Relaxed surfaces of CoRh3Ir2P3 (Pmmm)

Miller indices refer to the conventional cell with roughly a = 3.9 Å, b = 3.9 Å, c = 16.4 Å. A slab's termination, or an adsorbate's site, needn't be the most stable one. Unless it was free, the lattice is the bulk crystal's, which may come from another functional.

A (100) slab (4 Co, 8 Ir, 12 P and 12 Rh atoms), relaxed in RPBE with the first 18 atoms held:
36
Lattice="3.91 0 0 0 16.6126 0 0 0 20.2154" pbc="T T F"
P 0 2.689 5.946
Rh 1.955 4.05 5.916
P 0 8.306 5.949
Rh 1.955 12.563 5.916
P 0 13.924 5.946
Rh 1.955 6.904 5.951
Rh 1.955 9.708 5.951
Co 1.955 1.353 6.099
Co 1.955 15.26 6.099
P 1.955 0 7.878
Ir 0 1.367 7.878
Ir 0 4.134 7.878
P 1.955 5.498 7.878
Rh 0 6.921 7.878
Rh 0 9.692 7.878
P 1.955 11.115 7.878
Ir 0 12.478 7.878
Ir 0 15.246 7.878
Co 1.955 1.32 9.763
P 0 2.714 9.798
Rh 1.955 4.083 9.827
Rh 1.955 12.529 9.827
P 0 13.899 9.798
Co 1.955 15.292 9.763
Rh 1.955 6.894 9.852
P 0 8.306 9.89
Rh 1.955 9.718 9.852
P 1.955 0 11.621
Ir 0 1.378 11.638
Ir 0 15.235 11.638
Ir 0 4.114 11.752
P 1.955 5.483 11.798
Rh 0 6.907 11.804
Rh 0 9.706 11.804
P 1.955 11.13 11.798
Ir 0 12.499 11.752

A (100) slab (4 Co, 8 Ir, 12 P and 12 Rh atoms), relaxed in RPBE with the first 18 atoms held:
36
Lattice="3.91 0 0 0 16.6126 0 0 0 20.2154" pbc="T T F"
P 1.955 5.489 5.929
Rh 0 6.916 5.936
Rh 0 9.697 5.936
P 1.955 11.124 5.929
P 1.955 0 6.023
Ir 0 1.38 6.013
Ir 0 4.12 5.952
Ir 0 12.493 5.952
Ir 0 15.232 6.013
Co 1.955 1.32 7.878
P 0 2.684 7.878
Rh 1.955 4.062 7.878
Rh 1.955 6.895 7.878
P 0 8.306 7.878
Rh 1.955 9.717 7.878
Rh 1.955 12.551 7.878
P 0 13.928 7.878
Co 1.955 15.293 7.878
P 1.955 0 9.736
Ir 0 1.361 9.765
Rh 0 6.919 9.832
Rh 0 9.694 9.832
Ir 0 15.251 9.765
Ir 0 4.131 9.852
P 1.955 5.496 9.894
P 1.955 11.116 9.894
Ir 0 12.481 9.852
Co 1.955 1.313 11.552
Co 1.955 15.299 11.552
P 0 2.64 11.74
P 0 13.973 11.74
Rh 1.955 4.006 11.81
Rh 1.955 6.907 11.779
P 0 8.306 11.764
Rh 1.955 9.705 11.779
Rh 1.955 12.607 11.81

A (100) slab with N added as an adsorbate (8 Co, 16 Ir, 1 N, 24 P and 24 Rh atoms), relaxed in RPBE with the first 36 atoms held:
73
Lattice="7.82 0 0 0 16.6126 0 0 0 20.2154" pbc="T T F"
P 1.955 5.489 5.929
P 5.865 5.489 5.929
Rh 0 6.916 5.936
Rh 3.91 6.916 5.936
Rh 0 9.697 5.936
Rh 3.91 9.697 5.936
P 1.955 11.124 5.929
P 5.865 11.124 5.929
P 1.955 0 6.023
P 5.865 0 6.023
Ir 0 1.38 6.013
Ir 3.91 1.38 6.013
Ir 0 4.12 5.952
Ir 3.91 4.12 5.952
Ir 0 12.493 5.952
Ir 3.91 12.493 5.952
Ir 0 15.232 6.013
Ir 3.91 15.232 6.013
Co 1.955 1.32 7.878
Co 5.865 1.32 7.878
P 0 2.684 7.878
P 3.91 2.684 7.878
Rh 1.955 4.062 7.878
Rh 5.865 4.062 7.878
Rh 1.955 6.895 7.878
Rh 5.865 6.895 7.878
P 0 8.306 7.878
P 3.91 8.306 7.878
Rh 1.955 9.717 7.878
Rh 5.865 9.717 7.878
Rh 1.955 12.551 7.878
Rh 5.865 12.551 7.878
P 0 13.928 7.878
P 3.91 13.928 7.878
Co 1.955 15.293 7.878
Co 5.865 15.293 7.878
P 1.955 0 9.674
P 5.865 0 9.748
Ir 0.02 1.36 9.782
Ir 3.89 1.36 9.782
Ir 0.004 4.138 9.85
Ir 3.906 4.138 9.85
Rh 0 6.92 9.83
Rh 3.91 6.92 9.83
Rh 0 9.692 9.83
Rh 3.91 9.692 9.83
Ir 0.004 12.475 9.85
Ir 3.906 12.475 9.85
Ir 0.02 15.253 9.782
Ir 3.89 15.253 9.782
P 1.955 5.496 9.897
P 5.865 5.505 9.88
P 1.955 11.117 9.897
P 5.865 11.108 9.88
Co 5.865 1.343 11.536
Co 5.865 15.269 11.536
Co 1.955 1.268 11.671
P 3.954 2.67 11.736
P 7.776 2.67 11.736
P 3.954 13.942 11.736
P 7.776 13.942 11.736
Co 1.955 15.345 11.671
Rh 1.955 3.952 11.82
Rh 5.865 4.048 11.811
Rh 1.955 6.904 11.778
Rh 5.865 6.91 11.775
P 0.002 8.306 11.761
P 3.908 8.306 11.761
Rh 1.955 9.708 11.778
Rh 5.865 9.703 11.775
Rh 5.865 12.564 11.811
Rh 1.955 12.66 11.82
N 1.955 0 12.746

A (100) slab with N added as an adsorbate (8 Co, 16 Ir, 1 N, 24 P and 24 Rh atoms), relaxed in RPBE with the first 36 atoms held:
73
Lattice="7.82 0 0 0 16.6126 0 0 0 20.2154" pbc="T T F"
P 0 2.689 5.946
P 3.91 2.689 5.946
Rh 1.955 4.05 5.916
Rh 5.865 4.05 5.916
P 0 8.306 5.949
P 3.91 8.306 5.949
Rh 1.955 12.563 5.916
Rh 5.865 12.563 5.916
P 0 13.924 5.946
P 3.91 13.924 5.946
Rh 1.955 6.904 5.951
Rh 5.865 6.904 5.951
Rh 1.955 9.708 5.951
Rh 5.865 9.708 5.951
Co 1.955 1.353 6.099
Co 5.865 1.353 6.099
Co 1.955 15.26 6.099
Co 5.865 15.26 6.099
P 1.955 0 7.878
P 5.865 0 7.878
Ir 0 1.367 7.878
Ir 3.91 1.367 7.878
Ir 0 4.134 7.878
Ir 3.91 4.134 7.878
P 1.955 5.498 7.878
P 5.865 5.498 7.878
Rh 0 6.921 7.878
Rh 3.91 6.921 7.878
Rh 0 9.692 7.878
Rh 3.91 9.692 7.878
P 1.955 11.115 7.878
P 5.865 11.115 7.878
Ir 0 12.478 7.878
Ir 3.91 12.478 7.878
Ir 0 15.246 7.878
Ir 3.91 15.246 7.878
Co 1.934 1.333 9.779
Co 5.886 1.333 9.779
P 0 2.688 9.765
P 3.91 2.73 9.789
Rh 1.954 12.537 9.824
Rh 5.866 12.537 9.824
P 0 13.911 9.807
P 3.91 13.9 9.793
Co 1.954 15.294 9.758
Co 5.866 15.294 9.758
Rh 1.913 4.083 9.863
Rh 5.907 4.083 9.863
Rh 1.955 6.904 9.852
Rh 5.865 6.904 9.852
P 0 8.31 9.897
P 3.91 8.32 9.878
Rh 1.953 9.726 9.851
Rh 5.867 9.726 9.851
Ir 3.91 1.4 11.631
Ir 3.91 15.231 11.643
Ir 0 15.292 11.645
P 1.987 16.601 11.61
P 5.833 16.601 11.61
Ir 3.91 4.116 11.747
Ir 0 12.519 11.742
Ir 3.91 12.5 11.745
Ir 0 1.404 11.751
P 2.002 5.53 11.802
P 5.818 5.53 11.802
Rh 0 6.862 11.82
Rh 3.91 6.934 11.812
Rh 0 9.72 11.799
Rh 3.91 9.716 11.798
P 1.952 11.141 11.795
P 5.868 11.141 11.795
Ir 0 4.138 11.88
N 0 2.729 13.058

A (100) slab with O added as an adsorbate (8 Co, 16 Ir, 1 O, 24 P and 24 Rh atoms), relaxed in RPBE with the first 36 atoms held:
73
Lattice="7.82 0 0 0 16.6126 0 0 0 20.2154" pbc="T T F"
P 1.955 5.489 5.929
P 5.865 5.489 5.929
Rh 0 6.916 5.936
Rh 3.91 6.916 5.936
Rh 0 9.697 5.936
Rh 3.91 9.697 5.936
P 1.955 11.124 5.929
P 5.865 11.124 5.929
P 1.955 0 6.023
P 5.865 0 6.023
Ir 0 1.38 6.013
Ir 3.91 1.38 6.013
Ir 0 4.12 5.952
Ir 3.91 4.12 5.952
Ir 0 12.493 5.952
Ir 3.91 12.493 5.952
Ir 0 15.232 6.013
Ir 3.91 15.232 6.013
Co 1.955 1.32 7.878
Co 5.865 1.32 7.878
P 0 2.684 7.878
P 3.91 2.684 7.878
Rh 1.955 4.062 7.878
Rh 5.865 4.062 7.878
Rh 1.955 6.895 7.878
Rh 5.865 6.895 7.878
P 0 8.306 7.878
P 3.91 8.306 7.878
Rh 1.955 9.717 7.878
Rh 5.865 9.717 7.878
Rh 1.955 12.551 7.878
Rh 5.865 12.551 7.878
P 0 13.928 7.878
P 3.91 13.928 7.878
Co 1.955 15.293 7.878
Co 5.865 15.293 7.878
P 1.955 0 9.689
P 5.865 0 9.747
Ir 0.029 1.361 9.781
Ir 3.881 1.361 9.781
Ir 3.913 4.137 9.848
Ir 7.817 4.137 9.848
Rh 0.002 6.92 9.831
Rh 3.908 6.92 9.831
Rh 0.002 9.693 9.831
Rh 3.908 9.693 9.831
Ir 3.913 12.475 9.848
Ir 7.817 12.476 9.848
Ir 0.029 15.251 9.781
Ir 3.881 15.251 9.781
P 1.955 5.491 9.898
P 5.865 5.508 9.879
P 1.955 11.122 9.898
P 5.865 11.105 9.879
Co 5.865 1.354 11.527
Co 5.865 15.259 11.527
Co 1.955 1.272 11.683
P 3.952 2.665 11.74
P 7.778 2.665 11.74
P 3.952 13.947 11.74
P 7.778 13.947 11.74
Co 1.955 15.341 11.683
Rh 1.955 3.936 11.8
Rh 5.865 4.05 11.815
Rh 1.955 6.904 11.779
Rh 5.865 6.909 11.776
P 0.003 8.306 11.76
P 3.907 8.306 11.76
Rh 1.955 9.709 11.779
Rh 5.865 9.703 11.776
Rh 5.865 12.563 11.815
Rh 1.955 12.676 11.8
O 1.955 0 12.861
